Relaxed structures: Fm-3m Ba2MgWO6(110) on I-42d CuInS2(110)

2 cells of Ba2MgWO6(110) on 2 of CuInS2(110), with [001] along [1-10]; the film is strained by −2.8% and −3.7% in the plane and +2.2% along its normal. The learned potential PET-MAD placed the film on the substrate, for up to three pairs of terminations. DFT then relaxed up to 6 Å on each side of the interface, with the rest of the substrate held and the rest of the film rigid, and the same atoms of each slab alone.

The interface (28 Ba, 24 Cu, 24 In, 14 Mg, 84 O, 48 S and 14 W atoms), relaxed in r2SCAN+rVV10:
236
Lattice="4.4591 6.3681 0 -9.0945 6.3681 0 0 0 57.6" pbc="T T F"
S 1.046 3.769 6.944
S -1.272 10.137 6.944
S -1.075 0.843 7.068
S -3.393 7.211 7.068
Cu -0.854 2.984 7.744
In -5.427 5.997 7.676
In 1.35 5.997 7.676
Cu -3.172 9.352 7.744
Cu -4.719 3.312 8.926
Cu 2.058 3.312 8.926
S -2.435 3.916 9.013
S -4.753 10.284 9.013
In -9.027 6.399 9.093
In -2.251 6.399 9.093
S -6.765 7.344 9.233
S 0.012 7.344 9.233
S -5.639 4.064 10.919
S 1.138 4.064 10.919
In -1.183 3.179 11.028
Cu -5.688 6.367 11.028
Cu 1.089 6.367 11.028
In -3.501 9.547 11.028
S -3.504 7.072 11.153
S 3.273 7.072 11.153
S -6.908 7.072 12.864
S -0.131 7.072 12.864
Cu 0 0 12.977
In -4.547 3.184 12.977
In 2.229 3.184 12.977
Cu -2.318 6.368 12.977
S -2.231 4.072 13.09
S -4.549 10.441 13.09
S -1.072 0.888 14.808
S -3.39 7.256 14.808
Cu -1.159 3.184 14.921
In -5.706 6.368 14.921
In 1.071 6.368 14.921
Cu -3.477 9.552 14.921
S 1.028 3.888 15.034
S -1.29 10.256 15.034
S -2.36 3.888 16.752
S -4.678 10.256 16.752
In 0 0 16.864
Cu -4.547 3.184 16.864
Cu 2.23 3.184 16.864
In -2.318 6.368 16.864
S -6.778 7.256 16.977
S -0.001 7.257 16.977
S -5.619 4.072 18.695
S 1.157 4.073 18.695
In -1.159 3.184 18.808
Cu -5.706 6.368 18.808
Cu 1.071 6.368 18.808
In -3.477 9.552 18.808
S -3.519 7.072 18.921
S 3.257 7.072 18.921
S -6.908 7.072 20.639
S -0.131 7.072 20.639
Cu 0 0 20.751
In -4.547 3.184 20.751
In 2.23 3.184 20.751
Cu -2.318 6.368 20.751
S -2.231 4.072 20.864
S -4.549 10.441 20.864
S -1.072 0.888 22.582
S -3.39 7.256 22.582
Cu -1.159 3.184 22.695
In -5.706 6.368 22.695
In 1.071 6.368 22.695
Cu -3.477 9.552 22.695
S 1.028 3.888 22.808
S -1.29 10.256 22.808
S -2.323 3.898 24.547
S -4.7 10.247 24.498
Cu -4.504 3.157 24.645
In -9.071 6.353 24.615
Cu 2.199 3.226 24.677
In -2.374 6.379 24.682
S -6.779 7.297 24.74
S -0.026 7.222 24.765
S -5.726 4.208 26.299
In -0.982 3.25 26.574
S 1.303 4.094 26.612
S 3.174 7.149 26.576
In -3.496 9.534 26.552
Cu 1.008 6.393 26.706
Cu -5.769 6.49 26.655
S -3.545 7.071 26.777
In 0.163 9.184 27.651
Cu -8.861 6.283 27.869
Cu -2.226 6.262 28.449
S -2.339 3.973 28.512
In -6.593 9.257 28.52
S -6.896 6.866 28.593
S -0.093 7.033 28.584
S -4.476 10.531 28.575
O -2.692 6.554 30.436
O 1.891 3.388 30.459
O -0.395 4.947 30.616
O -4.942 8.174 30.575
W 0.753 4.162 31.723
W -3.782 7.339 31.652
O -0.325 2.525 31.79
Ba -2.591 4.201 31.787
O -4.892 5.715 31.778
O 1.913 5.738 31.8
Ba -0.428 7.289 31.778
Ba -7.121 7.364 31.816
O -2.627 8.932 31.775
Ba -4.952 10.465 31.845
Mg 3.011 7.326 32.133
Mg -1.544 10.517 32.131
O 1.897 3.356 33.189
O -0.291 4.89 33.235
O -2.644 6.541 33.161
O -4.848 8.084 33.224
O 4.207 6.489 33.383
O 1.803 8.174 33.352
O -0.34 9.675 33.369
O -2.743 11.354 33.366
Ba -0.285 2.605 34.739
Mg -1.492 5.735 34.71
Ba 1.86 5.671 34.74
Ba -4.824 5.801 34.715
Ba -2.694 8.841 34.716
Mg -6.031 8.911 34.715
O -2.629 4.097 34.764
O -7.179 7.28 34.78
O -0.342 7.364 34.765
W 0.738 8.918 34.789
O -4.892 10.55 34.774
W -3.805 12.1 34.805
O 4.183 6.503 36.141
O 1.852 8.14 36.122
O -0.363 9.689 36.129
O -2.696 11.321 36.131
O 1.879 3.369 36.299
O -0.307 4.908 36.301
O -2.668 6.553 36.299
O -4.854 8.092 36.301
O -0.297 2.579 37.681
Ba -2.61 4.125 37.684
W 0.786 4.139 37.682
O 1.871 5.697 37.681
O -4.844 5.763 37.681
Ba -7.158 7.309 37.684
W -3.761 7.323 37.682
Ba -0.364 7.337 37.684
Mg 3.015 7.323 37.683
O -2.676 8.882 37.681
Ba -4.912 10.521 37.684
Mg -1.532 10.507 37.683
O 1.877 3.369 39.065
O -0.301 4.907 39.068
O -2.671 6.553 39.065
O -4.849 8.091 39.068
O 4.196 6.5 39.22
O 1.835 8.146 39.218
O -0.351 9.684 39.22
O -2.712 11.33 39.218
Ba -0.32 2.561 40.602
O -2.632 4.105 40.599
Ba -4.867 5.745 40.602
Mg -1.488 5.731 40.601
Ba 1.893 5.717 40.602
O -7.179 7.289 40.599
O -0.341 7.355 40.6
Mg -6.035 8.915 40.601
Ba -2.655 8.901 40.602
W 0.742 8.915 40.601
O -4.889 10.539 40.6
W -3.805 12.099 40.601
O 4.202 6.499 41.987
O 1.833 8.145 41.983
O -0.345 9.683 41.987
O -2.715 11.329 41.983
O 1.879 3.369 42.136
O -0.307 4.908 42.138
O -2.668 6.553 42.136
O -4.854 8.092 42.138
O -0.297 2.579 43.518
Ba -2.61 4.125 43.52
W 0.786 4.139 43.519
O 1.871 5.697 43.517
O -4.844 5.763 43.518
Ba -7.158 7.309 43.52
W -3.761 7.323 43.519
Ba -0.364 7.337 43.52
Mg 3.015 7.323 43.52
O -2.676 8.882 43.517
Ba -4.912 10.521 43.52
Mg -1.532 10.507 43.52
O 1.877 3.369 44.902
O -0.301 4.907 44.905
O -2.671 6.553 44.902
O -4.849 8.091 44.905
O 4.196 6.5 45.056
O 1.835 8.146 45.054
O -0.351 9.684 45.056
O -2.712 11.33 45.054
O -2.629 4.096 46.435
O -7.176 7.28 46.435
O -0.345 7.366 46.432
W 0.742 8.915 46.402
O -4.893 10.55 46.432
W -3.805 12.1 46.402
Ba -0.277 2.62 46.476
Mg -1.488 5.731 46.486
Ba 1.852 5.66 46.475
Ba -4.824 5.804 46.476
Ba -2.695 8.844 46.475
Mg -6.035 8.916 46.486
O 4.222 6.477 47.833
O 1.812 8.161 47.826
O -0.325 9.661 47.833
O -2.735 11.345 47.826
O 1.885 3.37 47.998
O -0.311 4.909 48.002
O -2.662 6.554 47.998
O -4.858 8.093 48.002
Mg 3.017 7.323 49.052
Mg -1.531 10.507 49.052
Ba -2.535 4.231 49.36
O 1.921 5.76 49.448
Ba -0.436 7.232 49.359
Ba -7.083 7.415 49.36
O -2.626 8.944 49.448
Ba -4.983 10.416 49.359
O -0.349 2.521 49.45
O -4.897 5.705 49.45
W 0.787 4.141 49.572
W -3.76 7.325 49.572
O 1.938 3.333 50.674
O -0.362 4.944 50.679
O -2.609 6.517 50.674
O -4.91 8.128 50.679

The strained slab of Fm-3m Ba2MgWO6(110) alone (28 Ba, 14 Mg, 84 O and 14 W atoms), relaxed in r2SCAN+rVV10:
140
Lattice="4.4591 6.3681 0 -9.0945 6.3681 0 0 0 33.6" pbc="T T F"
O 1.937 3.331 6.709
O -0.355 4.937 6.708
O -2.61 6.516 6.709
O -4.902 8.121 6.708
W 0.791 4.135 7.815
W -3.756 7.319 7.814
O 1.926 5.755 7.949
O -2.621 8.94 7.949
O -0.344 2.514 7.951
Ba -2.538 4.219 8.036
O -4.891 5.698 7.95
Ba -0.427 7.235 8.035
Ba -7.086 7.403 8.036
Ba -4.974 10.419 8.035
Mg 3.021 7.319 8.359
Mg -1.526 10.503 8.359
O 1.891 3.365 9.396
O -0.309 4.906 9.396
O -2.656 6.549 9.396
O -4.856 8.089 9.396
O 4.226 6.475 9.569
O 1.815 8.162 9.569
O -0.321 9.659 9.569
O -2.732 11.346 9.569
Ba -0.27 2.619 10.914
Mg -1.483 5.727 10.91
Ba 1.852 5.65 10.915
Ba -4.817 5.803 10.914
Ba -2.695 8.834 10.915
Mg -6.03 8.911 10.91
O -2.626 4.093 10.966
O -7.173 7.277 10.966
O -0.339 7.36 10.968
W 0.747 8.911 11.002
O -4.886 10.544 10.968
W -3.8 12.095 11.002
O 4.187 6.502 12.331
O 1.855 8.136 12.331
O -0.36 9.686 12.331
O -2.692 11.321 12.331
O 1.883 3.365 12.498
O -0.303 4.904 12.499
O -2.664 6.549 12.498
O -4.85 8.088 12.499
O -0.293 2.575 13.88
Ba -2.606 4.121 13.882
W 0.79 4.135 13.881
O 1.876 5.693 13.879
O -4.84 5.759 13.88
Ba -7.153 7.305 13.882
W -3.757 7.319 13.881
Ba -0.36 7.333 13.882
Mg 3.02 7.319 13.881
O -2.672 8.877 13.879
Ba -4.907 10.517 13.882
Mg -1.528 10.503 13.881
O 1.881 3.364 15.263
O -0.297 4.903 15.266
O -2.666 6.548 15.263
O -4.844 8.087 15.266
O 4.2 6.496 15.418
O 1.839 8.141 15.416
O -0.347 9.68 15.418
O -2.708 11.325 15.416
Ba -0.316 2.557 16.8
O -2.628 4.101 16.797
Ba -4.863 5.74 16.8
Mg -1.483 5.727 16.799
Ba 1.897 5.713 16.8
O -7.175 7.285 16.797
O -0.337 7.351 16.798
Mg -6.031 8.911 16.799
Ba -2.65 8.897 16.8
W 0.746 8.911 16.799
O -4.884 10.535 16.798
W -3.801 12.095 16.799
O 4.206 6.495 18.185
O 1.837 8.14 18.182
O -0.341 9.679 18.185
O -2.71 11.325 18.182
O 1.883 3.365 18.334
O -0.303 4.904 18.336
O -2.664 6.549 18.334
O -4.85 8.088 18.336
O -0.293 2.575 19.716
Ba -2.606 4.121 19.718
W 0.79 4.135 19.717
O 1.876 5.693 19.716
O -4.84 5.759 19.716
Ba -7.153 7.305 19.718
W -3.757 7.319 19.717
Ba -0.36 7.333 19.719
Mg 3.02 7.319 19.718
O -2.672 8.877 19.716
Ba -4.907 10.517 19.719
Mg -1.528 10.503 19.718
O 1.881 3.364 21.1
O -0.297 4.903 21.103
O -2.666 6.548 21.1
O -4.844 8.087 21.103
O 4.2 6.496 21.254
O 1.839 8.141 21.252
O -0.347 9.68 21.254
O -2.708 11.325 21.252
O -2.624 4.092 22.633
O -7.172 7.276 22.633
O -0.341 7.362 22.63
W 0.747 8.911 22.6
O -4.888 10.546 22.63
W -3.801 12.095 22.6
Ba -0.273 2.616 22.675
Mg -1.484 5.727 22.684
Ba 1.856 5.656 22.673
Ba -4.82 5.8 22.675
Ba -2.691 8.84 22.673
Mg -6.031 8.911 22.684
O 4.227 6.473 24.031
O 1.816 8.157 24.025
O -0.321 9.657 24.031
O -2.731 11.341 24.025
O 1.889 3.366 24.196
O -0.307 4.905 24.2
O -2.658 6.55 24.196
O -4.854 8.089 24.2
Mg 3.021 7.319 25.25
Mg -1.526 10.503 25.25
O -0.345 2.517 25.648
Ba -2.531 4.227 25.558
O -4.892 5.701 25.648
O 1.925 5.756 25.646
Ba -0.432 7.228 25.557
Ba -7.078 7.411 25.558
O -2.622 8.94 25.646
Ba -4.979 10.412 25.557
W 0.791 4.137 25.77
W -3.756 7.321 25.77
O 1.942 3.329 26.872
O -0.358 4.94 26.877
O -2.605 6.513 26.872
O -4.905 8.124 26.877
